Relaxed structures from a DFT study of S on Se's site in free-standing monolayer 2H-WSe2

They can include metastable forms and reference structures, such as a clean host or a free molecule. Learned potentials proposed many of the starting structures, and made any amorphous part.

A slab (SSe71W36, charge +2), relaxed in r2SCAN+rVV10:
108
Lattice="19.7951 0 0 -9.8975 17.143 0 0 0 19" pbc="T T F"
Se -0.002 1.9 7.794
Se 3.3 1.908 7.849
Se 16.498 1.904 7.848
Se -1.653 4.767 7.849
Se 1.656 4.763 7.85
Se -8.241 16.187 7.849
Se 8.244 16.191 7.848
Se 6.604 1.905 7.866
Se 9.896 1.901 7.87
Se 13.195 1.908 7.865
Se 4.948 4.758 7.864
Se 8.246 4.765 7.87
Se 11.552 4.762 7.87
Se 14.844 4.758 7.863
Se -3.295 7.619 7.865
Se -0.002 7.619 7.859
Se 3.298 7.622 7.866
Se 6.604 7.618 7.87
Se 9.896 7.614 7.872
Se 13.194 7.622 7.87
Se -4.951 10.471 7.87
Se -1.652 10.48 7.868
Se 1.655 10.476 7.868
Se 4.948 10.471 7.87
Se 8.246 10.479 7.87
Se 11.552 10.475 7.87
Se -6.6 13.336 7.865
Se -3.294 13.332 7.868
Se -0.002 13.329 7.869
Se 3.297 13.336 7.867
Se 6.603 13.332 7.865
Se 9.896 13.327 7.863
Se -4.947 16.184 7.86
Se -1.651 16.194 7.868
Se 1.654 16.19 7.867
Se 4.944 16.184 7.86
W 0.003 0.021 9.498
W 3.299 0.007 9.518
W 6.59 -0.001 9.533
W 13.202 0.005 9.532
W 16.495 0.002 9.518
W -1.623 2.847 9.499
W 1.619 2.842 9.5
W 4.946 2.85 9.528
W 8.249 2.862 9.537
W 11.544 2.856 9.536
W 14.857 2.85 9.527
W 0.004 5.705 9.518
W 3.299 5.714 9.528
W 6.59 5.712 9.536
W 9.901 5.708 9.539
W 13.202 5.718 9.536
W 16.494 5.709 9.528
W -4.944 8.564 9.536
W -1.645 8.574 9.532
W 1.642 8.568 9.532
W 4.951 8.563 9.537
W 8.251 8.576 9.539
W 11.542 8.571 9.539
W -6.596 11.435 9.536
W -3.305 11.428 9.536
W 0.004 11.422 9.536
W 3.303 11.433 9.536
W 6.593 11.43 9.536
W 9.901 11.425 9.536
W -4.947 14.281 9.533
W -1.647 14.291 9.536
W 1.645 14.285 9.536
W 4.954 14.281 9.532
W 8.254 14.296 9.527
W 11.539 14.29 9.528
W 0.004 17.137 9.536
S -0.003 1.898 11.005
Se 3.27 1.909 11.184
Se 6.594 1.904 11.201
Se 9.896 1.9 11.204
Se 13.204 1.908 11.2
Se 16.527 1.906 11.184
Se -1.64 4.741 11.183
Se 1.642 4.737 11.183
Se 4.939 4.753 11.199
Se 8.244 4.764 11.205
Se 11.555 4.76 11.205
Se 14.852 4.753 11.198
Se -3.29 7.611 11.2
Se -0.002 7.604 11.196
Se 3.293 7.615 11.2
Se 6.601 7.617 11.205
Se 9.896 7.614 11.206
Se 13.197 7.62 11.205
Se -4.951 10.471 11.204
Se -1.651 10.476 11.202
Se 1.654 10.472 11.202
Se 4.947 10.472 11.204
Se 8.246 10.482 11.205
Se 11.552 10.478 11.205
Se -6.605 13.344 11.2
Se -3.297 13.334 11.203
Se -0.002 13.329 11.203
Se 3.3 13.338 11.202
Se 6.608 13.34 11.2
Se 9.896 13.337 11.199
Se -8.258 16.212 11.183
Se -4.96 16.191 11.196
Se -1.654 16.195 11.203
Se 1.658 16.191 11.203
Se 4.957 16.191 11.195
Se 8.261 16.215 11.183

A slab (SSe71W36, charge +1, net moment 1 μB), relaxed in r2SCAN+rVV10:
108
Lattice="19.7951 0 0 -9.8975 17.143 0 0 0 19" pbc="T T F"
Se 0.001 1.903 7.801
Se 3.3 1.906 7.856
Se 6.599 1.905 7.866
Se 9.896 1.902 7.866
Se 13.197 1.906 7.863
Se 16.499 1.905 7.852
Se -1.65 4.764 7.852
Se 1.653 4.762 7.854
Se 4.948 4.758 7.865
Se 8.246 4.762 7.866
Se 11.55 4.761 7.865
Se 14.848 4.759 7.862
Se -3.295 7.618 7.864
Se 0 7.618 7.859
Se 3.298 7.618 7.865
Se 6.601 7.618 7.866
Se 9.897 7.616 7.866
Se 13.197 7.62 7.866
Se -4.95 10.474 7.867
Se -1.652 10.477 7.864
Se 1.653 10.475 7.863
Se 4.949 10.473 7.865
Se 8.247 10.478 7.865
Se 11.55 10.477 7.866
Se -6.6 13.337 7.866
Se -3.298 13.334 7.866
Se -0.002 13.33 7.864
Se 3.298 13.334 7.862
Se 6.603 13.335 7.862
Se 9.899 13.332 7.862
Se -8.243 16.191 7.855
Se -4.947 16.188 7.863
Se -1.652 16.192 7.865
Se 1.65 16.19 7.863
Se 4.947 16.187 7.859
Se 8.248 16.191 7.852
W 0.002 0.024 9.504
W 3.299 0.004 9.523
W 6.594 0 9.532
W 13.2 0.001 9.527
W 16.497 0.002 9.518
W -1.623 2.845 9.504
W 1.624 2.844 9.506
W 4.944 2.854 9.531
W 8.249 2.858 9.533
W 11.546 2.856 9.531
W 14.855 2.852 9.526
W -3.297 5.709 9.527
W 0.001 5.708 9.52
W 3.297 5.711 9.529
W 6.594 5.713 9.532
W 9.899 5.71 9.532
W 13.201 5.715 9.53
W -4.945 8.566 9.531
W -1.645 8.571 9.529
W 1.646 8.569 9.529
W 4.949 8.567 9.531
W 8.25 8.573 9.532
W 11.545 8.572 9.532
W -6.597 11.433 9.533
W -3.301 11.429 9.532
W 0.002 11.424 9.53
W 3.302 11.43 9.53
W 6.597 11.431 9.53
W 9.898 11.428 9.531
W -8.253 14.293 9.529
W -4.949 14.285 9.532
W -1.647 14.288 9.531
W 1.647 14.286 9.529
W 4.952 14.284 9.527
W 8.253 14.293 9.527
W 0.001 17.139 9.531
S -0.002 1.901 11.01
Se 3.274 1.908 11.187
Se 6.595 1.905 11.199
Se 9.898 1.901 11.198
Se 13.202 1.905 11.194
Se 16.523 1.906 11.182
Se -1.64 4.741 11.184
Se 1.641 4.741 11.185
Se 4.943 4.757 11.197
Se 8.246 4.762 11.199
Se 11.552 4.76 11.197
Se 14.852 4.755 11.194
Se -3.292 7.613 11.196
Se 0 7.609 11.194
Se 3.295 7.615 11.196
Se 6.6 7.619 11.198
Se 9.897 7.616 11.198
Se 13.197 7.619 11.197
Se -4.949 10.473 11.197
Se -1.65 10.475 11.197
Se 1.653 10.474 11.196
Se 4.949 10.475 11.196
Se 8.247 10.479 11.198
Se 11.549 10.478 11.198
Se -6.603 13.341 11.197
Se -3.297 13.334 11.198
Se 0.001 13.33 11.196
Se 3.3 13.336 11.195
Se 6.604 13.34 11.194
Se 9.896 13.337 11.196
Se -8.259 16.211 11.185
Se -4.955 16.192 11.196
Se -1.652 16.192 11.198
Se 1.654 16.19 11.196
Se 4.955 16.192 11.19
Se 8.26 16.211 11.183

A slab (SSe71W36), relaxed in r2SCAN+rVV10:
108
Lattice="19.7951 0 0 -9.8975 17.143 0 0 0 19" pbc="T T F"
Se 0.001 1.904 7.794
Se 3.303 1.905 7.85
Se -1.651 4.765 7.85
Se 6.6 1.905 7.869
Se 9.898 1.905 7.874
Se 13.196 1.904 7.869
Se 16.493 1.904 7.85
Se 1.651 4.765 7.85
Se 4.951 4.763 7.866
Se 8.249 4.762 7.874
Se 11.547 4.762 7.874
Se 14.845 4.762 7.866
Se -3.3 7.619 7.869
Se 0 7.624 7.862
Se 3.301 7.62 7.869
Se 6.6 7.619 7.874
Se 9.898 7.619 7.876
Se 13.197 7.619 7.874
Se -4.949 10.475 7.874
Se -1.65 10.477 7.872
Se 1.651 10.477 7.872
Se 4.95 10.476 7.874
Se 8.248 10.475 7.874
Se 11.547 10.475 7.874
Se -6.597 13.332 7.869
Se -3.298 13.332 7.872
Se 0 13.333 7.873
Se 3.298 13.332 7.872
Se 6.598 13.331 7.869
Se 9.898 13.331 7.866
Se -8.245 16.188 7.85
Se -4.944 16.188 7.861
Se -1.648 16.19 7.872
Se 1.648 16.19 7.872
Se 4.944 16.187 7.862
Se 8.246 16.187 7.85
W 0 0.027 9.497
W 3.297 0.002 9.516
W 6.596 0 9.533
W 9.897 0 9.538
W 13.199 -0.001 9.533
W 16.498 0.001 9.516
W -1.626 2.843 9.497
W 1.626 2.844 9.497
W 4.943 2.857 9.527
W 8.246 2.856 9.538
W 11.549 2.856 9.538
W 14.853 2.855 9.527
W -3.295 5.708 9.527
W 0 5.711 9.516
W 3.296 5.708 9.527
W 6.597 5.713 9.537
W 9.898 5.713 9.541
W 13.199 5.712 9.537
W -4.947 8.569 9.538
W -1.648 8.569 9.533
W 1.649 8.569 9.533
W 4.948 8.57 9.538
W 8.249 8.571 9.541
W 11.548 8.571 9.541
W -6.598 11.43 9.537
W -3.299 11.428 9.538
W 0 11.427 9.538
W 3.3 11.428 9.538
W 6.6 11.43 9.538
W 9.898 11.431 9.537
W -8.25 14.292 9.527
W -4.95 14.288 9.533
W -1.65 14.286 9.537
W 1.65 14.285 9.538
W 4.95 14.287 9.533
W 8.251 14.291 9.527
S 0 1.904 10.999
Se 3.273 1.907 11.178
Se 6.589 1.905 11.197
Se 9.898 1.904 11.203
Se 13.206 1.904 11.197
Se 16.523 1.905 11.179
Se -1.637 4.738 11.179
Se 1.638 4.738 11.178
Se 4.941 4.757 11.196
Se 8.246 4.76 11.203
Se 11.55 4.76 11.204
Se 14.855 4.756 11.196
Se -3.294 7.61 11.197
Se 0 7.608 11.193
Se 3.295 7.61 11.197
Se 6.597 7.617 11.204
Se 9.898 7.619 11.206
Se 13.2 7.617 11.203
Se -4.949 10.475 11.203
Se -1.649 10.472 11.201
Se 1.65 10.472 11.201
Se 4.949 10.476 11.203
Se 8.249 10.479 11.204
Se 11.547 10.479 11.203
Se -6.603 13.341 11.197
Se -3.302 13.335 11.201
Se 0 13.333 11.203
Se 3.302 13.335 11.201
Se 6.604 13.341 11.197
Se 9.898 13.343 11.196
Se -8.262 16.213 11.177
Se -4.958 16.196 11.193
Se -1.653 16.192 11.201
Se 1.652 16.191 11.201
Se 4.958 16.195 11.193
Se 8.263 16.213 11.178

A slab (SSe71W36), relaxed in HSE06:
108
Lattice="19.7233 0 0 -9.8616 17.0809 0 0 0 19" pbc="T T F"
Se 0 1.898 7.803
Se 3.289 1.898 7.854
Se 6.574 1.899 7.869
Se 9.862 1.898 7.873
Se 13.149 1.898 7.87
Se 16.434 1.897 7.855
Se -1.644 4.747 7.854
Se 1.644 4.748 7.854
Se 4.932 4.746 7.867
Se 8.218 4.745 7.873
Se 11.505 4.744 7.874
Se 14.792 4.744 7.868
Se -3.287 7.591 7.87
Se 0 7.596 7.864
Se 3.288 7.592 7.87
Se 6.575 7.592 7.874
Se 9.862 7.591 7.875
Se 13.149 7.591 7.874
Se -4.931 10.438 7.873
Se -1.644 10.439 7.872
Se 1.644 10.439 7.872
Se 4.932 10.438 7.874
Se 8.218 10.438 7.874
Se 11.505 10.438 7.874
Se -6.575 13.285 7.87
Se -3.287 13.284 7.871
Se 0 13.285 7.873
Se 3.287 13.284 7.872
Se 6.575 13.285 7.87
Se 9.862 13.284 7.868
Se -8.216 16.13 7.854
Se -4.927 16.13 7.863
Se -1.643 16.132 7.871
Se 1.643 16.132 7.872
Se 4.927 16.129 7.865
Se 8.216 16.13 7.855
W 0 0.026 9.5
W 3.285 0.002 9.517
W 6.572 0 9.53
W 9.861 0 9.534
W 13.151 0 9.531
W 16.439 0.001 9.517
W -1.621 2.834 9.5
W 1.621 2.834 9.499
W 4.924 2.847 9.526
W 8.216 2.846 9.534
W 11.507 2.846 9.534
W 14.799 2.846 9.527
W -3.283 5.688 9.527
W 0 5.691 9.517
W 3.284 5.688 9.526
W 6.573 5.692 9.533
W 9.862 5.693 9.536
W 13.151 5.692 9.534
W -4.929 8.539 9.534
W -1.642 8.538 9.531
W 1.643 8.538 9.531
W 4.93 8.539 9.534
W 8.218 8.541 9.536
W 11.506 8.54 9.536
W -6.575 11.389 9.534
W -3.287 11.387 9.534
W 0 11.387 9.534
W 3.288 11.387 9.534
W 6.575 11.389 9.534
W 9.862 11.39 9.533
W -8.221 14.24 9.526
W -4.932 14.236 9.53
W -1.644 14.234 9.533
W 1.644 14.234 9.534
W 4.932 14.236 9.531
W 8.221 14.24 9.527
S 0 1.898 10.999
Se 3.262 1.899 11.176
Se 6.565 1.898 11.191
Se 9.861 1.898 11.195
Se 13.157 1.898 11.192
Se 16.462 1.899 11.177
Se -1.632 4.722 11.177
Se 1.632 4.722 11.176
Se 4.924 4.741 11.19
Se 8.216 4.744 11.196
Se 11.508 4.743 11.196
Se 14.8 4.74 11.191
Se -3.283 7.584 11.192
Se 0 7.582 11.188
Se 3.284 7.584 11.192
Se 6.573 7.59 11.196
Se 9.862 7.591 11.197
Se 13.151 7.59 11.196
Se -4.931 10.438 11.195
Se -1.643 10.436 11.194
Se 1.644 10.436 11.194
Se 4.931 10.438 11.196
Se 8.219 10.441 11.196
Se 11.505 10.441 11.196
Se -6.579 13.292 11.191
Se -3.29 13.287 11.194
Se 0 13.285 11.195
Se 3.29 13.287 11.194
Se 6.579 13.292 11.192
Se 9.862 13.293 11.191
Se -4.939 16.137 11.187
Se -1.647 16.133 11.194
Se 1.646 16.133 11.194
Se 4.939 16.136 11.188
Se -8.232 16.154 11.175
Se 8.232 16.153 11.176

A slab (SSe71W36, charge -1, net moment 1 μB), relaxed in r2SCAN+rVV10:
108
Lattice="19.7951 0 0 -9.8975 17.143 0 0 0 19" pbc="T T F"
Se 0.002 1.904 7.798
Se 3.303 1.905 7.854
Se 6.601 1.904 7.87
Se 9.9 1.905 7.876
Se 13.198 1.905 7.87
Se 16.495 1.904 7.855
Se -1.649 4.764 7.855
Se 1.652 4.763 7.854
Se 4.952 4.762 7.869
Se 8.25 4.762 7.876
Se 11.548 4.761 7.876
Se 14.847 4.762 7.868
Se -3.298 7.618 7.87
Se 0.002 7.623 7.865
Se 3.302 7.619 7.87
Se 6.6 7.619 7.876
Se 9.9 7.618 7.876
Se 13.198 7.619 7.876
Se -4.947 10.475 7.876
Se -1.648 10.477 7.873
Se 1.652 10.476 7.874
Se 4.951 10.475 7.875
Se 8.249 10.476 7.876
Se 11.549 10.475 7.876
Se -6.597 13.332 7.87
Se -3.297 13.332 7.874
Se 0.002 13.333 7.873
Se 3.3 13.333 7.874
Se 6.6 13.332 7.87
Se 9.9 13.331 7.869
Se -8.245 16.188 7.855
Se -4.942 16.187 7.865
Se -1.647 16.19 7.874
Se 1.651 16.189 7.873
Se 4.947 16.188 7.866
Se 8.249 16.188 7.854
W 0.001 0.029 9.5
W 3.299 0.001 9.518
W 6.597 0.001 9.532
W 9.9 -0.001 9.536
W 13.201 0.001 9.532
W 16.502 0.001 9.518
W -1.622 2.842 9.5
W 1.626 2.843 9.499
W 4.945 2.854 9.528
W 8.247 2.856 9.536
W 11.552 2.856 9.537
W 14.853 2.856 9.528
W -3.294 5.709 9.528
W 0.003 5.709 9.518
W 3.296 5.709 9.528
W 6.599 5.713 9.536
W 9.899 5.715 9.539
W 13.202 5.712 9.536
W -4.945 8.568 9.537
W -1.648 8.568 9.532
W 1.652 8.568 9.532
W 4.948 8.57 9.536
W 8.251 8.57 9.539
W 11.548 8.571 9.539
W -6.598 11.431 9.537
W -3.296 11.428 9.536
W 0.001 11.429 9.536
W 3.303 11.428 9.536
W 6.6 11.43 9.537
W 9.9 11.43 9.536
W -8.248 14.291 9.528
W -4.95 14.287 9.532
W -1.647 14.285 9.536
W 1.651 14.285 9.536
W 4.953 14.286 9.532
W 8.251 14.291 9.528
S 0.003 1.904 11
Se 3.274 1.906 11.177
Se 6.591 1.904 11.195
Se 9.9 1.904 11.198
Se 13.207 1.905 11.195
Se 16.523 1.906 11.177
Se -1.637 4.738 11.177
Se 1.639 4.737 11.178
Se 4.943 4.757 11.192
Se 8.247 4.76 11.199
Se 11.551 4.76 11.199
Se 14.856 4.757 11.194
Se -3.293 7.61 11.195
Se 0.002 7.608 11.189
Se 3.297 7.611 11.195
Se 6.597 7.617 11.199
Se 9.9 7.618 11.202
Se 13.2 7.617 11.199
Se -4.947 10.475 11.198
Se -1.647 10.473 11.197
Se 1.651 10.472 11.196
Se 4.951 10.475 11.199
Se 8.25 10.479 11.199
Se 11.548 10.478 11.2
Se -6.601 13.341 11.195
Se -3.3 13.334 11.197
Se 0.002 13.333 11.199
Se 3.303 13.335 11.197
Se 6.605 13.34 11.195
Se 9.9 13.341 11.192
Se -8.261 16.212 11.177
Se -4.955 16.195 11.19
Se -1.651 16.192 11.196
Se 1.655 16.191 11.197
Se 4.96 16.195 11.19
Se 8.265 16.212 11.178

A slab (SSe71W36, charge -1, net moment 1 μB), relaxed in r2SCAN+rVV10:
108
Lattice="19.7951 0 0 -9.8975 17.143 0 0 0 19" pbc="T T F"
Se 0 1.905 7.798
Se 3.301 1.905 7.855
Se 6.6 1.906 7.87
Se 9.898 1.906 7.875
Se 13.197 1.905 7.87
Se 16.495 1.905 7.855
Se -1.65 4.764 7.855
Se 1.652 4.764 7.855
Se 4.95 4.764 7.869
Se 8.249 4.762 7.876
Se 11.548 4.762 7.876
Se 14.847 4.763 7.87
Se -3.299 7.62 7.87
Se 0.001 7.625 7.865
Se 3.3 7.62 7.87
Se 6.6 7.62 7.876
Se 9.898 7.62 7.876
Se 13.197 7.62 7.876
Se -4.949 10.477 7.876
Se -1.65 10.477 7.874
Se 1.651 10.477 7.874
Se 4.95 10.477 7.876
Se 8.248 10.476 7.876
Se 11.548 10.476 7.876
Se -6.598 13.333 7.87
Se -3.298 13.334 7.873
Se 0.001 13.335 7.873
Se 3.299 13.334 7.874
Se 6.599 13.333 7.87
Se 9.898 13.333 7.868
Se -8.246 16.188 7.855
Se -4.945 16.189 7.865
Se -1.648 16.191 7.873
Se 1.65 16.191 7.874
Se 4.946 16.189 7.866
Se 8.247 16.188 7.855
W 0 0.03 9.5
W 3.296 0.003 9.518
W 6.597 0.002 9.532
W 9.898 0.001 9.536
W 13.2 0.002 9.533
W 16.5 0.003 9.518
W -1.623 2.843 9.5
W 1.624 2.842 9.5
W 4.944 2.856 9.527
W 8.246 2.856 9.536
W 11.551 2.856 9.536
W 14.853 2.855 9.528
W -3.293 5.711 9.528
W 0.001 5.712 9.518
W 3.295 5.711 9.528
W 6.597 5.714 9.535
W 9.898 5.716 9.539
W 13.2 5.714 9.536
W -4.945 8.57 9.536
W -1.649 8.569 9.532
W 1.651 8.569 9.532
W 4.947 8.569 9.536
W 8.25 8.572 9.539
W 11.547 8.572 9.539
W -6.599 11.433 9.536
W -3.299 11.43 9.536
W 0.001 11.431 9.536
W 3.3 11.43 9.536
W 6.601 11.433 9.536
W 9.898 11.432 9.536
W -8.249 14.29 9.528
W -4.951 14.287 9.532
W -1.648 14.287 9.536
W 1.649 14.286 9.536
W 4.952 14.288 9.532
W 8.25 14.29 9.528
S 0 1.905 11.002
Se 3.273 1.907 11.177
Se 6.59 1.905 11.195
Se 9.898 1.906 11.198
Se 13.206 1.905 11.195
Se 16.524 1.907 11.178
Se -1.637 4.738 11.177
Se 1.639 4.738 11.177
Se 4.941 4.758 11.192
Se 8.246 4.761 11.198
Se 11.551 4.761 11.198
Se 14.855 4.759 11.192
Se -3.294 7.612 11.195
Se 0.001 7.61 11.19
Se 3.295 7.612 11.195
Se 6.598 7.618 11.199
Se 9.898 7.62 11.202
Se 13.199 7.618 11.199
Se -4.949 10.478 11.198
Se -1.649 10.473 11.196
Se 1.65 10.473 11.196
Se 4.95 10.477 11.197
Se 8.249 10.479 11.199
Se 11.548 10.48 11.199
Se -6.603 13.342 11.195
Se -3.301 13.336 11.196
Se 0 13.335 11.199
Se 3.302 13.336 11.197
Se 6.604 13.342 11.196
Se 9.898 13.343 11.193
Se -8.262 16.212 11.177
Se -4.957 16.197 11.189
Se -1.652 16.192 11.196
Se 1.654 16.193 11.197
Se 4.958 16.197 11.19
Se 8.263 16.212 11.177

A slab (SSe71W36, charge -2), relaxed in r2SCAN+rVV10:
108
Lattice="19.7951 0 0 -9.8975 17.143 0 0 0 19" pbc="T T F"
Se 0 1.906 7.789
Se 3.303 1.908 7.859
Se 6.6 1.906 7.862
Se 9.898 1.908 7.881
Se 13.196 1.906 7.862
Se 16.493 1.908 7.859
Se -1.653 4.765 7.858
Se 1.654 4.765 7.859
Se 4.949 4.763 7.874
Se 8.251 4.763 7.881
Se 11.545 4.763 7.881
Se 14.847 4.763 7.874
Se -3.3 7.622 7.862
Se 0 7.627 7.87
Se 3.3 7.622 7.862
Se 6.599 7.623 7.882
Se 9.898 7.62 7.87
Se 13.197 7.623 7.882
Se -4.95 10.476 7.881
Se -1.648 10.478 7.878
Se 1.649 10.478 7.878
Se 4.951 10.476 7.881
Se 8.246 10.476 7.882
Se 11.549 10.476 7.882
Se -6.597 13.334 7.862
Se -3.298 13.336 7.879
Se 0 13.334 7.866
Se 3.299 13.336 7.879
Se 6.598 13.334 7.862
Se 9.898 13.335 7.875
Se -8.247 16.188 7.859
Se -4.943 16.189 7.87
Se -1.65 16.191 7.879
Se 1.651 16.191 7.879
Se 4.944 16.189 7.869
Se 8.248 16.188 7.859
W 0 0.044 9.499
W 3.297 0.002 9.518
W 6.596 0.016 9.533
W 9.898 0.001 9.537
W 13.2 0.016 9.533
W 16.499 0.002 9.517
W -1.612 2.837 9.498
W 1.612 2.837 9.498
W 4.956 2.85 9.528
W 8.233 2.851 9.537
W 11.563 2.851 9.537
W 14.839 2.85 9.528
W -3.295 5.726 9.528
W 0 5.712 9.517
W 3.296 5.726 9.528
W 6.597 5.714 9.537
W 9.898 5.73 9.54
W 13.199 5.714 9.537
W -4.934 8.564 9.537
W -1.661 8.564 9.532
W 1.662 8.564 9.532
W 4.934 8.565 9.537
W 8.261 8.566 9.54
W 11.535 8.565 9.54
W -6.598 11.447 9.538
W -3.299 11.429 9.537
W 0.001 11.444 9.537
W 3.299 11.429 9.537
W 6.599 11.447 9.537
W 9.898 11.432 9.537
W -8.236 14.286 9.528
W -4.963 14.282 9.533
W -1.636 14.28 9.537
W 1.637 14.28 9.537
W 4.963 14.282 9.533
W 8.237 14.285 9.528
S 0 1.906 11.008
Se 3.273 1.91 11.172
Se 6.59 1.906 11.204
Se 9.898 1.908 11.194
Se 13.206 1.906 11.204
Se 16.522 1.91 11.171
Se -1.64 4.739 11.172
Se 1.64 4.739 11.172
Se 4.94 4.758 11.189
Se 8.247 4.761 11.196
Se 11.549 4.761 11.196
Se 14.856 4.758 11.189
Se -3.294 7.613 11.204
Se 0 7.611 11.185
Se 3.295 7.613 11.204
Se 6.596 7.621 11.195
Se 9.898 7.62 11.211
Se 13.2 7.62 11.195
Se -4.95 10.477 11.195
Se -1.647 10.473 11.193
Se 1.648 10.473 11.193
Se 4.95 10.477 11.195
Se 8.247 10.48 11.196
Se 11.549 10.48 11.196
Se -6.602 13.343 11.204
Se -3.301 13.338 11.193
Se 0 13.334 11.208
Se 3.302 13.339 11.193
Se 6.603 13.343 11.204
Se 9.898 13.345 11.188
Se -8.264 16.213 11.172
Se -4.956 16.196 11.186
Se -1.654 16.192 11.193
Se 1.655 16.192 11.193
Se 4.957 16.196 11.186
Se 8.265 16.213 11.172

A slab (SSe71W36), relaxed in rev-vdW-DF2:
108
Lattice="19.8263 0 0 -9.9132 17.1701 0 0 0 19" pbc="T T F"
Se 0 1.908 7.781
Se 3.308 1.909 7.834
Se 16.519 1.908 7.834
Se -1.654 4.772 7.834
Se 1.653 4.773 7.834
Se 4.958 4.771 7.849
Se 14.868 4.77 7.85
Se 0 7.636 7.845
Se 9.913 13.353 7.849
Se -8.259 16.214 7.834
Se -4.953 16.214 7.845
Se 4.952 16.213 7.846
Se 8.259 16.213 7.835
Se 6.609 1.909 7.851
Se 9.913 1.908 7.856
Se 13.217 1.908 7.852
Se 8.262 4.77 7.856
Se 11.565 4.77 7.856
Se -3.305 7.631 7.852
Se 3.306 7.632 7.852
Se 6.61 7.632 7.856
Se 9.913 7.631 7.858
Se 13.217 7.631 7.856
Se -4.957 10.492 7.856
Se -1.653 10.493 7.854
Se 1.653 10.494 7.854
Se 4.957 10.493 7.856
Se 8.261 10.492 7.856
Se 11.565 10.492 7.856
Se -6.609 13.354 7.851
Se -3.304 13.354 7.854
Se 0 13.354 7.855
Se 3.304 13.354 7.854
Se 6.609 13.354 7.852
Se -1.652 16.216 7.854
Se 1.651 16.216 7.854
W 0 0.027 9.498
W 3.301 0.003 9.517
W 6.606 0.001 9.531
W 9.913 0 9.536
W 13.22 0 9.532
W 16.525 0.002 9.517
W -1.63 2.848 9.499
W 1.629 2.849 9.499
W 4.95 2.862 9.527
W 8.259 2.861 9.536
W 11.567 2.861 9.536
W 14.876 2.86 9.528
W -3.301 5.718 9.527
W 0 5.719 9.517
W 3.3 5.718 9.527
W 6.607 5.723 9.535
W 9.913 5.723 9.538
W 13.22 5.722 9.535
W -4.955 8.584 9.536
W -1.651 8.582 9.532
W 1.651 8.583 9.532
W 4.956 8.584 9.536
W 8.261 8.585 9.538
W 11.566 8.585 9.538
W -6.609 11.449 9.536
W -3.305 11.446 9.535
W 0 11.446 9.535
W 3.305 11.447 9.536
W 6.61 11.448 9.536
W 9.913 11.449 9.535
W -8.264 14.315 9.527
W -4.958 14.311 9.531
W -1.653 14.309 9.535
W 1.653 14.309 9.535
W 4.958 14.31 9.532
W 8.264 14.315 9.528
S 0 1.908 11.012
Se 3.278 1.91 11.196
Se 6.599 1.908 11.212
Se 9.913 1.908 11.217
Se 13.226 1.907 11.213
Se 16.548 1.909 11.196
Se -1.641 4.746 11.196
Se 1.64 4.746 11.196
Se 4.949 4.766 11.211
Se 8.259 4.769 11.217
Se 11.568 4.768 11.218
Se 14.877 4.765 11.211
Se -3.3 7.623 11.213
Se 0 7.62 11.208
Se 3.3 7.623 11.212
Se 6.607 7.63 11.218
Se 9.914 7.631 11.219
Se 13.22 7.63 11.217
Se -4.957 10.493 11.217
Se -1.652 10.489 11.215
Se 1.652 10.489 11.215
Se 4.957 10.493 11.217
Se 8.261 10.496 11.218
Se 11.565 10.496 11.217
Se -6.613 13.362 11.212
Se -3.307 13.356 11.215
Se 0 13.354 11.216
Se 3.307 13.356 11.215
Se 6.614 13.362 11.213
Se 9.914 13.364 11.211
Se -8.275 16.239 11.195
Se -4.966 16.222 11.208
Se -1.656 16.218 11.215
Se 1.654 16.217 11.215
Se 4.966 16.221 11.208
Se 8.276 16.239 11.195
